Relaxed crystal structures

Sr2Sc2Sn2O (I4/mmm), relaxed in r2SCAN:
{"group": "I4/mmm", "cell": {"a": 4.55, "c": 17.081}, "sites": [["Sr", "4e", 0, 0, 0.1682], ["Sc", "4c", 0, 0.5, 0], ["Sn", "4e", 0, 0, 0.3793], ["O", "2a", 0, 0, 0]]}

Sc7Cu2Te2 (Imm2), relaxed in r2SCAN:
{"group": "Imm2", "cell": {"a": 3.78, "b": 14.241, "c": 9.035}, "sites": [["Sc", "2a", 0, 0, 0], ["Sc", "4d", 0, 0.1314, 0.4133], ["Sc", "4d", 0, 0.3135, 0.6217], ["Sc", "4d", 0, 0.3546, 0.2652], ["Cu", "4d", 0, 0.2345, 0.9313], ["Te", "2a", 0, 0, 0.6639], ["Te", "2b", 0, 0.5, 0.7613]]}

CaSc2Te4 (P2/m), relaxed in r2SCAN:
{"group": "P2/m", "cell": {"a": 7.213, "b": 4.232, "c": 7.642, "beta": 107.51}, "sites": [["Ca", "1a", 0, 0, 0], ["Sc", "1f", 0, 0.5, 0.5], ["Sc", "1g", 0.5, 0, 0.5], ["Te", "2m", 0.2433, 0, 0.726], ["Te", "2n", 0.2643, 0.5, 0.2678]]}

CaSc2Te4 (C2/m), relaxed in r2SCAN:
{"group": "C2/m", "cell": {"a": 14.79, "b": 4.23, "c": 7.248, "beta": 99.41}, "sites": [["Ca", "2a", 0, 0, 0], ["Sc", "4i", 0.2516, 0, 0.7437], ["Te", "4i", 0.1361, 0, 0.3795], ["Te", "4i", 0.3643, 0, 0.1222]]}

CaSc2Te4 (C2/m), relaxed in r2SCAN:
{"group": "C2/m", "cell": {"a": 16.257, "b": 4.218, "c": 7.256, "beta": 115.05}, "sites": [["Ca", "2a", 0, 0, 0], ["Sc", "4i", 0.2575, 0, 0.2726], ["Te", "4i", 0.132, 0, 0.4679], ["Te", "4i", 0.3586, 0, 0.0173]]}
